Relaxed structures: Fm-3m CaS(100) on P21/c Ba2TiO4(001)

6 cells of CaS(100) on 2 of Ba2TiO4(001), with [011] along [010]; the film is strained by +1.1% and −4.8% in the plane and +0.8% along its normal. The learned potential PET-MAD placed the film on the substrate, for up to three pairs of terminations. DFT then relaxed up to 6 Å on each side of the interface, with the rest of the substrate held and the rest of the film rigid, and the same atoms of each slab alone.

The interface (32 Ba, 42 Ca, 64 O, 42 S and 16 Ti atoms), relaxed in r2SCAN+rVV10:
196
Lattice="0 7.6536 0 -12.191 0 0 0 0 53.76" pbc="T T F"
Ba -12.12 3.525 7.179
Ba -6.025 3.525 7.179
O -7.677 1.7 7.587
O -1.581 1.7 7.587
O -10.683 1.336 7.699
O -4.588 1.336 7.699
O -9.591 3.996 8.198
O -3.496 3.996 8.198
Ti -9.234 2.198 8.319
Ti -3.138 2.198 8.319
O -6.742 5.918 8.264
O -0.647 5.918 8.264
Ba -9.338 6.546 8.39
Ba -3.242 6.546 8.39
Ba -6.311 1.068 9.856
Ba -0.216 1.068 9.856
O -12.187 3.618 9.861
O -6.091 3.618 9.861
Ti -6.415 5.392 9.947
Ti -0.319 5.392 9.947
O -9.06 1.499 10.017
O -2.964 1.499 10.017
O -11.006 6.275 10.515
O -4.91 6.275 10.515
O -7.853 5.856 10.978
O -1.757 5.856 10.978
Ba -9.692 3.822 11.243
Ba -3.596 3.822 11.243
Ba -9.459 0.004 12.315
Ba -3.363 0.004 12.315
O -11.251 2.032 12.437
O -5.156 2.032 12.437
O -8.1 2.486 12.942
O -2.005 2.486 12.942
Ti -6.568 1.687 13.529
Ti -0.472 1.687 13.529
Ba -6.735 5.032 13.602
Ba -0.639 5.032 13.602
O -10.148 5.209 13.623
O -4.052 5.209 13.623
O -6.846 7.57 13.685
O -0.75 7.57 13.685
O -9.563 0.083 15.105
O -3.468 0.083 15.105
O -6.261 2.444 15.167
O -0.166 2.444 15.167
Ba -9.674 2.622 15.188
Ba -3.579 2.622 15.188
Ti -9.841 5.966 15.261
Ti -3.746 5.966 15.261
O -8.309 5.168 15.848
O -2.213 5.168 15.848
O -11.253 5.622 16.353
O -5.158 5.622 16.353
Ba -6.951 7.65 16.475
Ba -0.855 7.65 16.475
Ba -6.724 3.823 17.555
Ba -0.628 3.823 17.555
O -8.517 1.795 17.676
O -2.421 1.795 17.676
O -11.461 1.341 18.181
O -5.365 1.341 18.181
Ti -9.928 2.139 18.768
Ti -3.833 2.139 18.768
Ba -10.095 6.448 18.842
Ba -4 6.448 18.842
O -10.206 3.91 18.924
O -4.111 3.91 18.924
O -7.413 6.271 18.863
O -1.317 6.271 18.863
O -6.828 3.744 20.345
O -0.733 3.744 20.345
Ba -6.939 1.205 20.427
Ba -0.844 1.205 20.427
O -9.622 1.383 20.406
O -3.527 1.383 20.406
Ti -7.106 5.514 20.501
Ti -1.011 5.514 20.501
O -11.67 6.312 21.087
O -5.574 6.312 21.087
O -8.518 5.859 21.592
O -2.423 5.859 21.592
Ba -10.311 3.83 21.714
Ba -4.216 3.83 21.714
O -11.918 1.994 22.817
Ba -10.12 7.634 22.813
Ba -3.979 7.646 22.833
O -5.8 2.05 22.89
O -8.766 2.526 23.424
O -2.651 2.529 23.472
Ti -7.234 1.702 23.938
Ti -1.117 1.651 23.928
Ba -7.323 5.014 24.134
O -1.439 7.526 24.098
O -7.535 7.584 24.128
O -10.774 5.274 24.191
Ba -1.331 4.941 24.255
O -4.43 5.327 24.255
O -0.705 2.293 25.551
O -6.924 2.357 25.594
O -10.251 0.149 25.719
Ba -10.333 2.753 25.697
Ba -4.334 2.757 25.782
Ti -10.456 6.004 25.843
O -4.069 0.187 25.868
Ti -4.478 6.064 25.939
O -8.897 5.211 26.349
O -6.151 5.583 26.464
Ba -7.62 0.085 26.735
Ba -1.398 7.623 26.727
O -3.157 5.181 26.811
O -11.902 5.489 26.812
Ca -7.458 4.723 28.255
S -9.488 2.807 28.982
Ca -11.585 4.84 29.033
S -5.438 2.849 29.084
Ca -3.379 4.822 29.121
S -1.388 2.741 29.204
S -9.421 6.735 29.351
S -5.516 6.755 29.384
Ca -11.443 0.961 29.621
Ca -3.507 0.959 29.639
S -1.384 6.744 29.594
Ca -7.451 1.045 29.779
Ca -1.371 2.899 32.197
S -11.53 4.781 32.177
S -3.4 4.785 32.198
Ca -9.474 6.643 32.228
Ca -5.46 6.648 32.242
S -11.494 0.982 32.309
S -3.434 0.982 32.324
Ca -9.492 2.948 32.276
Ca -5.44 2.95 32.265
S -7.469 4.773 32.303
Ca -1.369 6.684 32.323
S -7.471 0.996 32.377
Ca -11.53 0.97 35.125
Ca -7.467 0.97 35.125
Ca -3.403 0.97 35.125
S -9.498 2.883 35.125
S -5.435 2.883 35.125
S -1.371 2.883 35.125
Ca -11.53 4.796 35.125
Ca -7.467 4.796 35.125
Ca -3.403 4.796 35.125
S -9.498 6.71 35.125
S -5.435 6.71 35.125
S -1.371 6.71 35.125
S -11.53 0.97 37.989
S -7.467 0.97 37.989
S -3.403 0.97 37.989
Ca -9.498 2.883 37.989
Ca -5.435 2.883 37.989
Ca -1.371 2.883 37.989
S -11.53 4.796 37.989
S -7.467 4.796 37.989
S -3.403 4.796 37.989
Ca -9.498 6.71 37.989
Ca -5.435 6.71 37.989
Ca -1.371 6.71 37.989
Ca -11.53 0.97 40.854
Ca -7.467 0.97 40.854
Ca -3.403 0.97 40.854
S -9.498 2.883 40.854
S -5.435 2.883 40.854
S -1.371 2.883 40.854
Ca -11.53 4.796 40.854
Ca -7.467 4.796 40.854
Ca -3.403 4.796 40.854
S -9.498 6.71 40.854
S -5.435 6.71 40.854
S -1.371 6.71 40.854
S -11.528 0.971 43.693
S -7.464 0.971 43.693
S -3.401 0.971 43.693
Ca -9.494 2.885 43.724
Ca -5.431 2.885 43.724
Ca -1.367 2.885 43.724
S -11.528 4.798 43.693
S -7.464 4.798 43.693
S -3.401 4.798 43.693
Ca -9.494 6.712 43.724
Ca -5.431 6.712 43.724
Ca -1.367 6.712 43.724
Ca -11.528 0.969 46.503
Ca -7.464 0.969 46.503
Ca -3.401 0.969 46.503
Ca -11.528 4.796 46.503
Ca -7.464 4.796 46.503
Ca -3.401 4.796 46.503
S -9.496 2.883 46.589
S -5.432 2.883 46.589
S -1.369 2.883 46.589
S -9.496 6.71 46.589
S -5.432 6.71 46.589
S -1.369 6.71 46.589

The strained slab of Fm-3m CaS(100) alone (42 Ca and 42 S atoms), relaxed in r2SCAN+rVV10:
84
Lattice="0 7.6536 0 -12.191 0 0 0 0 30.24" pbc="T T F"
S -9.492 2.882 6.521
S -5.429 2.883 6.522
S -1.365 2.882 6.521
S -9.492 6.709 6.521
S -5.429 6.71 6.521
S -1.365 6.709 6.521
Ca -11.524 0.969 6.617
Ca -7.46 0.969 6.617
Ca -3.397 0.97 6.617
Ca -11.524 4.796 6.617
Ca -7.46 4.796 6.617
Ca -3.397 4.796 6.617
S -11.525 0.97 9.411
S -7.461 0.97 9.411
S -3.397 0.97 9.411
Ca -9.493 2.883 9.389
Ca -5.429 2.883 9.389
Ca -1.365 2.883 9.389
S -11.525 4.796 9.411
S -7.461 4.796 9.411
S -3.397 4.796 9.411
Ca -9.493 6.71 9.389
Ca -5.429 6.71 9.388
Ca -1.365 6.71 9.389
Ca -11.525 0.97 12.254
Ca -7.461 0.97 12.254
Ca -3.397 0.97 12.254
S -9.493 2.884 12.254
S -5.429 2.884 12.254
S -1.366 2.884 12.254
Ca -11.525 4.797 12.254
Ca -7.461 4.797 12.254
Ca -3.397 4.797 12.254
S -9.493 6.711 12.254
S -5.429 6.711 12.254
S -1.366 6.711 12.254
S -11.525 0.97 15.118
S -7.461 0.97 15.118
S -3.397 0.97 15.118
Ca -9.493 2.884 15.118
Ca -5.429 2.884 15.118
Ca -1.366 2.884 15.118
S -11.525 4.797 15.118
S -7.461 4.797 15.118
S -3.397 4.797 15.118
Ca -9.493 6.711 15.118
Ca -5.429 6.711 15.118
Ca -1.366 6.711 15.118
Ca -11.525 0.97 17.983
Ca -7.461 0.97 17.983
Ca -3.397 0.97 17.983
S -9.493 2.884 17.983
S -5.429 2.884 17.983
S -1.366 2.884 17.983
Ca -11.525 4.797 17.983
Ca -7.461 4.797 17.983
Ca -3.397 4.797 17.983
S -9.493 6.711 17.983
S -5.429 6.711 17.983
S -1.366 6.711 17.983
S -11.523 0.972 20.821
S -7.459 0.972 20.821
S -3.395 0.972 20.821
S -11.523 4.799 20.821
S -7.459 4.799 20.821
S -3.395 4.799 20.821
Ca -9.489 2.886 20.853
Ca -5.425 2.886 20.853
Ca -1.361 2.886 20.853
Ca -9.489 6.713 20.853
Ca -5.425 6.713 20.853
Ca -1.361 6.713 20.853
Ca -11.522 0.97 23.632
Ca -7.459 0.97 23.632
Ca -3.395 0.97 23.632
Ca -11.522 4.797 23.632
Ca -7.459 4.797 23.632
Ca -3.395 4.797 23.632
S -9.49 2.884 23.717
S -5.427 2.884 23.717
S -1.363 2.884 23.717
S -9.49 6.711 23.717
S -5.427 6.711 23.717
S -1.363 6.711 23.717
